Relaxed structures from a DFT study of N on Ge's site at the coherent twin boundary on (111) in Ge (Fd-3m)

They can include metastable forms, forms that only their symmetry keeps from distorting, and reference structures, such as a clean host or a free molecule. Many lattices were held, and may come from another functional. Learned potentials proposed many of the starting structures, and made any amorphous part.

A periodic cell with the fault and a point defect at one site (239 Ge and 1 N atoms, charge +1), relaxed in r2SCAN:
240
Lattice="12.0491 -6.9566 0 0 13.9131 0 0 0 32.8123" pbc="T T T"
Ge 0.001 0.001 0.318
Ge 10.06 -3.569 2.428
Ge 6.006 -3.468 2.441
Ge 3.927 0.029 2.428
Ge 8.032 0.001 2.441
Ge 1.989 3.386 2.428
Ge 6.043 3.489 2.44
Ge 10.11 3.542 2.428
Ge -0.001 6.935 2.44
Ge 4.016 6.956 2.441
Ge 8.122 6.985 2.428
Ge 1.939 10.498 2.428
N 12.048 6.956 2.453
Ge 1.747 -1.008 3.162
Ge 0.001 2.018 3.163
Ge 10.303 5.949 3.162
Ge 8.017 -4.628 3.264
Ge 10.058 -1.215 3.266
Ge 5.967 -1.145 3.266
Ge 4.034 2.329 3.264
Ge 8.074 2.362 3.266
Ge 1.992 5.741 3.266
Ge 6.083 5.811 3.266
Ge 0.001 9.257 3.264
Ge 3.977 9.318 3.266
Ge 8.032 -4.637 5.716
Ge 6.016 -1.151 5.712
Ge 10.037 -1.171 5.712
Ge 1.935 -1.118 5.662
Ge -0.001 2.236 5.662
Ge 4.017 2.32 5.716
Ge 8.044 2.322 5.712
Ge 2.011 5.786 5.712
Ge 6.032 5.806 5.712
Ge 10.112 5.839 5.661
Ge 0 9.276 5.715
Ge 4.004 9.279 5.712
Ge 3.98 -2.296 6.474
Ge 8.024 -2.321 6.536
Ge 6.027 1.169 6.537
Ge 10.049 1.154 6.536
Ge 0.001 4.596 6.474
Ge 4.026 4.636 6.537
Ge 8.07 4.66 6.474
Ge 2.002 8.111 6.536
Ge 6.023 8.126 6.536
Ge 10.038 -5.795 6.556
Ge 2.012 1.162 6.556
Ge 0 11.591 6.556
Ge 10.042 -5.796 9.033
Ge 3.993 -2.303 8.978
Ge 8.027 -2.317 9.014
Ge 2.009 1.161 9.033
Ge 6.03 1.166 9.014
Ge 10.045 1.154 9.014
Ge 0.001 4.611 8.978
Ge 4.024 4.64 9.015
Ge 8.058 4.653 8.977
Ge 2.007 8.111 9.014
Ge 6.021 8.123 9.014
Ge 0.001 11.596 9.032
Ge 8.028 -4.634 9.84
Ge 2.005 -1.157 9.849
Ge 6.012 -1.159 9.821
Ge 10.048 -1.17 9.821
Ge 0 2.316 9.849
Ge 4.021 2.322 9.84
Ge 8.039 2.331 9.821
Ge 2.001 5.787 9.821
Ge 6.038 5.797 9.821
Ge 10.044 5.8 9.849
Ge 0 9.271 9.84
Ge 4.01 9.288 9.821
Ge 8.033 -4.635 12.298
Ge 2.011 -1.159 12.305
Ge 6.019 -1.16 12.284
Ge 10.048 -1.162 12.284
Ge 0.002 2.322 12.305
Ge 4.019 2.321 12.298
Ge 8.036 2.327 12.284
Ge 2.005 5.794 12.284
Ge 6.033 5.797 12.284
Ge 10.041 5.798 12.305
Ge 0.002 9.275 12.298
Ge 4.017 9.284 12.284
Ge 6.023 -3.476 13.112
Ge 10.04 -3.476 13.117
Ge 0.001 0.001 13.118
Ge 4.019 0.002 13.117
Ge 8.034 0.001 13.094
Ge 2.011 3.48 13.117
Ge 6.028 3.481 13.112
Ge 10.042 3.477 13.117
Ge 0.001 6.955 13.112
Ge 4.017 6.958 13.094
Ge 8.032 6.959 13.117
Ge 2.009 10.434 13.117
Ge 6.025 -3.477 15.575
Ge 10.041 -3.476 15.577
Ge 0.001 0.001 15.578
Ge 4.019 0.001 15.577
Ge 8.034 0.001 15.562
Ge 2.01 3.48 15.577
Ge 6.027 3.48 15.575
Ge 10.042 3.478 15.577
Ge 0.001 6.956 15.575
Ge 4.018 6.957 15.562
Ge 8.033 6.958 15.577
Ge 2.01 10.434 15.577
Ge 10.041 -5.796 16.395
Ge 4.017 -2.318 16.396
Ge 8.032 -2.316 16.393
Ge 2.01 1.16 16.395
Ge 6.028 1.159 16.393
Ge 10.04 1.158 16.393
Ge 0.001 4.638 16.396
Ge 4.018 4.641 16.393
Ge 8.033 4.638 16.396
Ge 2.011 8.114 16.393
Ge 6.022 8.116 16.393
Ge 0.001 11.594 16.395
Ge 10.042 -5.797 18.856
Ge 4.018 -2.319 18.857
Ge 8.033 -2.316 18.856
Ge 2.009 1.16 18.856
Ge 6.028 1.159 18.856
Ge 10.04 1.158 18.856
Ge 0.001 4.638 18.857
Ge 4.017 4.64 18.856
Ge 8.033 4.638 18.857
Ge 2.011 8.115 18.856
Ge 6.023 8.115 18.856
Ge 0.001 11.594 18.856
Ge 8.032 -4.637 19.672
Ge 2.009 -1.16 19.674
Ge 6.024 -1.16 19.678
Ge 10.042 -1.16 19.678
Ge 0 2.319 19.674
Ge 4.017 2.319 19.672
Ge 8.033 2.32 19.678
Ge 2.007 5.796 19.678
Ge 6.025 5.796 19.678
Ge 10.041 5.797 19.674
Ge 0 9.274 19.672
Ge 4.017 9.276 19.678
Ge 8.035 -4.638 22.131
Ge 2.01 -1.16 22.133
Ge 6.025 -1.161 22.138
Ge 10.044 -1.159 22.138
Ge 0.001 2.319 22.133
Ge 4.016 2.318 22.131
Ge 8.032 2.32 22.138
Ge 2.007 5.798 22.138
Ge 6.026 5.795 22.138
Ge 10.041 5.797 22.133
Ge 0.001 9.277 22.131
Ge 4.019 9.277 22.138
Ge 6.03 -3.482 22.964
Ge 10.041 -3.481 22.957
Ge 0 0 22.951
Ge 4.015 0 22.957
Ge 8.033 0 22.956
Ge 2.008 3.476 22.957
Ge 6.019 3.474 22.964
Ge 10.042 3.479 22.957
Ge 0 6.962 22.964
Ge 4.016 6.956 22.956
Ge 8.034 6.957 22.957
Ge 2.007 10.435 22.957
Ge 6.035 -3.485 25.45
Ge 10.043 -3.481 25.44
Ge 0 -0.001 25.432
Ge 4.014 -0.002 25.44
Ge 8.032 -0.001 25.435
Ge 2.006 3.476 25.44
Ge 6.014 3.471 25.45
Ge 10.041 3.48 25.44
Ge 0 6.968 25.45
Ge 4.016 6.956 25.435
Ge 8.035 6.955 25.44
Ge 2.007 10.437 25.44
Ge 8.048 -4.647 26.282
Ge 2.005 -1.158 26.261
Ge 6.026 -1.161 26.256
Ge 10.042 -1.159 26.256
Ge 0.001 2.314 26.261
Ge 4.001 2.31 26.283
Ge 8.032 2.318 26.256
Ge 2.008 5.798 26.256
Ge 6.024 5.796 26.256
Ge 10.045 5.799 26.261
Ge 0 9.293 26.283
Ge 4.018 9.275 26.256
Ge 2.005 -1.159 28.722
Ge 6.024 -1.163 28.71
Ge 10.042 -1.159 28.711
Ge -0.001 2.315 28.722
Ge 8.03 2.319 28.71
Ge 2.006 5.798 28.71
Ge 6.023 5.794 28.71
Ge 10.043 5.798 28.722
Ge 4.018 9.275 28.711
Ge 3.993 2.305 28.753
Ge -0.001 9.301 28.753
Ge 8.055 9.261 28.753
Ge 4.017 -2.319 29.528
Ge 8.035 -2.319 29.529
Ge 6.024 1.156 29.529
Ge 10.039 1.161 29.529
Ge 0 4.637 29.528
Ge 4.014 4.638 29.529
Ge 8.033 4.637 29.528
Ge 2.01 8.118 29.529
Ge 6.025 8.113 29.529
Ge 10.079 -5.82 29.587
Ge 1.969 1.137 29.588
Ge 0 11.638 29.587
Ge 4.011 -2.317 31.983
Ge 8.024 -2.315 31.982
Ge 6.033 1.164 31.982
Ge 10.042 1.15 31.982
Ge -0.001 4.632 31.983
Ge 4.024 4.642 31.982
Ge 8.037 4.64 31.983
Ge 2.008 8.106 31.982
Ge 6.017 8.121 31.982
Ge 10.068 -5.813 32.082
Ge 1.983 1.144 32.083
Ge 0 11.626 32.082
Ge 6.019 -3.475 32.799
Ge 10.033 -3.472 32.798
Ge 4.027 0.004 32.798
Ge 8.034 0 32.803
Ge 2.017 3.486 32.798
Ge 6.031 3.482 32.798
Ge 10.04 3.468 32.798
Ge 0.001 6.95 32.799
Ge 4.017 6.957 32.803
Ge 8.024 6.961 32.798
Ge 2.01 10.425 32.798

A periodic cell with the fault and a point defect at one site (239 Ge and 1 N atoms, charge +1), relaxed in r2SCAN:
240
Lattice="12.0491 -6.9566 0 0 13.9131 0 0 0 32.8123" pbc="T T T"
Ge 6.044 -3.488 -0.001
Ge 10.111 -3.539 0.011
Ge 3.928 -0.028 0.011
Ge 1.939 3.417 0.011
Ge 6.007 3.469 -0.001
Ge 10.06 3.571 0.011
Ge 8.122 6.928 0.011
Ge 0.001 6.979 -0.002
Ge 1.99 10.527 0.011
Ge -0.001 0.001 2.124
Ge 8.032 0.001 2.447
Ge 4.016 6.958 2.447
Ge 6.03 -3.481 2.452
Ge 10.04 -3.466 2.453
Ge 4.026 -0.003 2.454
Ge 2.009 3.49 2.453
Ge 6.019 3.477 2.453
Ge 10.032 3.473 2.453
Ge 0 6.964 2.452
Ge 8.022 6.954 2.453
Ge 2.017 10.43 2.454
Ge 1.982 -1.142 3.17
Ge 0.001 2.29 3.17
Ge 10.067 5.813 3.169
Ge 8.039 -4.638 3.266
Ge 6.033 -1.163 3.268
Ge 10.041 -1.149 3.268
Ge 4.013 2.318 3.266
Ge 8.025 2.315 3.268
Ge 2.008 5.808 3.268
Ge 6.017 5.795 3.268
Ge 0.001 9.282 3.266
Ge 4.025 9.272 3.268
Ge 8.032 -4.636 5.718
Ge 6.024 -1.155 5.719
Ge 10.038 -1.16 5.719
Ge 1.969 -1.136 5.662
Ge 0 2.276 5.661
Ge 4.016 2.321 5.718
Ge 8.035 2.319 5.719
Ge 2.01 5.797 5.719
Ge 6.025 5.802 5.719
Ge 10.079 5.821 5.661
Ge -0.001 9.276 5.718
Ge 4.013 9.276 5.719
Ge 10.043 -5.797 6.529
Ge 3.994 -2.303 6.498
Ge 8.031 -2.319 6.541
Ge 2.007 1.16 6.529
Ge 6.025 1.164 6.541
Ge 10.044 1.16 6.541
Ge 0.001 4.612 6.497
Ge 4.019 4.638 6.541
Ge 8.056 4.653 6.497
Ge 2.006 8.116 6.541
Ge 6.025 8.121 6.541
Ge 0 11.598 6.529
Ge 10.046 -5.798 9.013
Ge 4.004 -2.309 8.992
Ge 8.031 -2.318 9.018
Ge 2.005 1.158 9.013
Ge 6.026 1.163 9.019
Ge 10.043 1.159 9.018
Ge 0.001 4.623 8.991
Ge 4.019 4.639 9.019
Ge 8.047 4.647 8.991
Ge 2.008 8.116 9.018
Ge 6.024 8.119 9.018
Ge 0.001 11.6 9.013
Ge 8.035 -4.638 9.836
Ge 2.006 -1.157 9.839
Ge 6.017 -1.16 9.83
Ge 10.046 -1.164 9.829
Ge 0 2.317 9.839
Ge 4.014 2.319 9.836
Ge 8.035 2.327 9.829
Ge 2.003 5.792 9.829
Ge 6.032 5.796 9.829
Ge 10.043 5.799 9.838
Ge 0 9.279 9.836
Ge 4.014 9.284 9.829
Ge 8.036 -4.638 12.295
Ge 2.009 -1.159 12.298
Ge 6.022 -1.161 12.29
Ge 10.046 -1.161 12.29
Ge 0.001 2.319 12.298
Ge 4.015 2.318 12.295
Ge 8.034 2.324 12.29
Ge 2.005 5.795 12.29
Ge 6.029 5.795 12.29
Ge 10.042 5.798 12.298
Ge 0.001 9.278 12.295
Ge 4.018 9.28 12.29
Ge 6.026 -3.479 13.113
Ge 10.041 -3.478 13.115
Ge 0 0 13.114
Ge 4.017 0 13.115
Ge 8.033 0 13.102
Ge 2.009 3.478 13.115
Ge 6.024 3.478 13.113
Ge 10.041 3.478 13.115
Ge 0 6.958 13.113
Ge 4.017 6.957 13.102
Ge 8.033 6.957 13.115
Ge 2.009 10.435 13.115
Ge 6.026 -3.48 15.576
Ge 10.042 -3.478 15.576
Ge 0 -0.001 15.576
Ge 4.017 -0.001 15.576
Ge 8.033 -0.001 15.567
Ge 2.009 3.478 15.576
Ge 6.024 3.477 15.575
Ge 10.041 3.477 15.576
Ge 0.001 6.957 15.575
Ge 4.017 6.956 15.567
Ge 8.033 6.955 15.576
Ge 2.009 10.434 15.576
Ge 10.041 -5.798 16.395
Ge 4.017 -2.321 16.394
Ge 8.033 -2.318 16.394
Ge 2.008 1.158 16.395
Ge 6.026 1.157 16.394
Ge 10.039 1.158 16.394
Ge 0 4.638 16.394
Ge 4.016 4.638 16.394
Ge 8.032 4.636 16.394
Ge 2.01 8.114 16.394
Ge 6.023 8.113 16.394
Ge 0 11.593 16.395
Ge 8.034 -2.318 18.857
Ge 2.008 1.157 18.856
Ge 6.026 1.156 18.857
Ge 10.039 1.158 18.857
Ge 0 4.638 18.856
Ge 4.015 4.638 18.857
Ge 8.031 4.635 18.856
Ge 2.011 8.114 18.857
Ge 6.024 8.112 18.857
Ge 10.041 8.114 18.856
Ge 0 11.593 18.856
Ge 4.018 11.592 18.856
Ge 6.024 -1.164 19.679
Ge 10.042 -1.16 19.679
Ge -0.001 2.319 19.673
Ge 4.016 2.317 19.671
Ge 8.03 2.318 19.679
Ge 2.006 5.796 19.679
Ge 6.024 5.793 19.679
Ge 10.039 5.794 19.674
Ge -0.001 9.273 19.671
Ge 4.018 9.275 19.679
Ge 8.032 9.274 19.671
Ge 2.009 12.751 19.674
Ge 8.035 -4.64 22.13
Ge 2.011 -1.162 22.133
Ge 6.026 -1.165 22.14
Ge 10.044 -1.157 22.14
Ge 0.001 2.32 22.132
Ge 4.015 2.317 22.13
Ge 8.029 2.319 22.14
Ge 2.005 5.799 22.14
Ge 6.024 5.792 22.14
Ge 10.039 5.795 22.133
Ge 0.001 9.276 22.13
Ge 4.021 9.275 22.14
Ge 0 13.912 22.946
Ge 10.039 -3.48 22.955
Ge 4.017 -0.001 22.956
Ge 8.032 -0.002 22.957
Ge 2.009 3.477 22.955
Ge 6.015 3.471 22.97
Ge 10.041 3.475 22.955
Ge -0.001 6.965 22.969
Ge 4.016 6.955 22.957
Ge 8.031 6.956 22.955
Ge 2.007 10.432 22.956
Ge 6.033 10.428 22.97
Ge 10.041 -3.477 25.437
Ge 0 -0.001 25.426
Ge 4.018 -0.003 25.437
Ge 8.033 -0.001 25.436
Ge 2.007 3.48 25.437
Ge 10.037 3.477 25.437
Ge 4.016 6.956 25.436
Ge 8.03 6.953 25.437
Ge 2.011 10.433 25.438
Ge 6.043 -3.49 25.459
Ge 6.006 3.466 25.459
Ge 0 6.977 25.459
Ge 2.009 -1.16 26.244
Ge 0.001 2.319 26.244
Ge 10.041 5.797 26.244
Ge 8.06 -4.654 26.295
Ge 6.029 -1.164 26.26
Ge 10.043 -1.155 26.26
Ge 3.99 2.303 26.295
Ge 8.027 2.317 26.26
Ge 2.007 5.803 26.26
Ge 6.021 5.792 26.26
Ge 0 9.306 26.295
Ge 4.022 9.274 26.26
Ge 2.012 -1.161 28.697
Ge 6.027 -1.167 28.714
Ge 10.045 -1.154 28.714
Ge 0.001 2.322 28.697
Ge 8.026 2.319 28.714
Ge 2.003 5.803 28.714
Ge 6.022 5.79 28.714
Ge 10.038 5.795 28.697
Ge 4.023 9.276 28.714
Ge 8.068 -4.659 28.775
Ge 3.982 2.298 28.775
Ge 0 9.316 28.775
Ge 4.017 -2.319 29.53
Ge 8.044 -2.322 29.535
Ge 6.017 1.152 29.535
Ge 10.04 1.17 29.535
Ge 0 4.638 29.529
Ge 4.006 4.635 29.535
Ge 8.032 4.637 29.529
Ge 2.011 8.127 29.535
Ge 6.033 8.109 29.535
Ge 10.113 -5.838 29.587
Ge 1.938 1.119 29.589
Ge 0.001 11.677 29.587
Ge 8.073 -2.36 31.984
Ge 4.033 -2.328 31.985
Ge 5.967 1.147 31.984
Ge 10.058 1.217 31.984
Ge 3.976 4.595 31.984
Ge 8.015 4.628 31.984
Ge 0 4.658 31.985
Ge 6.082 8.103 31.984
Ge 1.991 8.172 31.984
Ge 10.303 -5.948 32.091
Ge 1.747 1.009 32.091
Ge 0 11.898 32.091
N 0.001 0.001 32.804
Ge 8.033 0.002 32.808
Ge 4.017 6.958 32.808
